Relaxed structures: P42/mnm MgF2(100) on R-3c MgCO3(10-14)

5 cells of MgF2(100) on 2 of MgCO3(10-14), with [010] along [1-210]; the film is strained by +0.7% and −4.0% in the plane and +1.6% along its normal. The learned potential PET-MAD placed the film on the substrate, for up to three pairs of terminations. DFT then relaxed up to 6 Å on each side of the interface, with the rest of the substrate held and the rest of the film rigid, and the same atoms of each slab alone.

The strained slab of P42/mnm MgF2(100) alone (80 F and 40 Mg atoms), relaxed in r2SCAN+rVV10:
120
Lattice="4.619 0 0 0 14.5215 0 0 0 32" pbc="T T F"
F 0.496 0.465 6.817
F 0.495 3.369 6.818
F 0.497 6.274 6.816
F 0.495 9.178 6.818
F 0.497 12.082 6.817
Mg 1.136 1.917 7.807
Mg 1.136 4.822 7.807
Mg 1.136 7.726 7.807
Mg 1.136 10.63 7.807
Mg 1.136 13.534 7.807
F 2.23 0.465 8.645
F 2.23 3.37 8.645
F 2.23 6.274 8.645
F 2.23 9.178 8.645
F 2.23 12.082 8.645
F 4.482 1.917 9.285
F 4.481 4.822 9.285
F 4.482 7.726 9.285
F 4.482 10.63 9.285
F 4.481 13.535 9.285
Mg 3.498 0.465 10.155
Mg 3.498 3.37 10.155
Mg 3.498 6.274 10.155
Mg 3.498 9.178 10.155
Mg 3.498 12.082 10.155
F 2.537 1.917 11.057
F 2.537 4.822 11.057
F 2.537 7.726 11.057
F 2.537 10.63 11.056
F 2.537 13.535 11.057
F 0.232 0.466 11.6
F 0.232 3.37 11.6
F 0.232 6.274 11.6
F 0.232 9.179 11.6
F 0.232 12.083 11.6
Mg 1.181 1.918 12.506
Mg 1.181 4.823 12.506
Mg 1.181 7.727 12.506
Mg 1.181 10.631 12.506
Mg 1.181 13.536 12.506
F 2.111 0.463 13.425
F 2.111 3.368 13.425
F 2.111 6.272 13.425
F 2.111 9.176 13.425
F 2.111 12.081 13.425
F 4.419 1.916 13.914
F 4.419 4.82 13.914
F 4.419 7.724 13.914
F 4.419 10.629 13.914
F 4.419 13.533 13.914
Mg 3.49 0.466 14.835
Mg 3.49 3.37 14.835
Mg 3.49 6.275 14.835
Mg 3.49 9.179 14.835
Mg 3.49 12.083 14.835
F 2.561 1.919 15.757
F 2.561 4.824 15.757
F 2.561 7.728 15.757
F 2.561 10.632 15.757
F 2.561 13.537 15.757
F 0.248 0.468 16.247
F 0.248 3.373 16.247
F 0.248 6.277 16.247
F 0.248 9.181 16.247
F 0.248 12.085 16.247
Mg 1.181 1.918 17.166
Mg 1.181 4.823 17.166
Mg 1.181 7.727 17.166
Mg 1.181 10.631 17.166
Mg 1.181 13.536 17.166
F 2.111 0.463 18.085
F 2.111 3.368 18.085
F 2.111 6.272 18.085
F 2.111 9.176 18.085
F 2.111 12.081 18.085
F 4.419 1.916 18.574
F 4.419 4.82 18.574
F 4.419 7.724 18.574
F 4.419 10.629 18.574
F 4.419 13.533 18.574
Mg 3.49 0.466 19.495
Mg 3.49 3.37 19.495
Mg 3.49 6.275 19.495
Mg 3.49 9.179 19.495
Mg 3.49 12.083 19.495
F 2.547 1.917 20.406
F 2.547 4.821 20.406
F 2.547 7.726 20.406
F 2.547 10.63 20.406
F 2.547 13.534 20.406
F 0.228 0.465 20.938
F 0.228 3.369 20.938
F 0.228 6.273 20.938
F 0.228 9.178 20.938
F 0.228 12.082 20.938
Mg 1.186 1.917 21.836
Mg 1.186 4.821 21.836
Mg 1.186 7.726 21.836
Mg 1.186 10.63 21.836
Mg 1.186 13.534 21.836
F 2.164 0.464 22.719
F 2.164 3.369 22.719
F 2.164 6.273 22.719
F 2.164 9.177 22.719
F 2.164 12.082 22.719
F 4.535 1.917 23.349
F 4.535 4.822 23.349
F 4.535 7.726 23.349
F 4.535 10.63 23.349
F 4.535 13.535 23.349
Mg 3.445 0.465 24.19
Mg 3.445 3.369 24.19
Mg 3.445 6.273 24.19
Mg 3.445 9.178 24.19
Mg 3.445 12.082 24.19
F 2.823 1.916 25.203
F 2.823 4.82 25.203
F 2.823 7.724 25.203
F 2.823 10.629 25.203
F 2.823 13.533 25.203
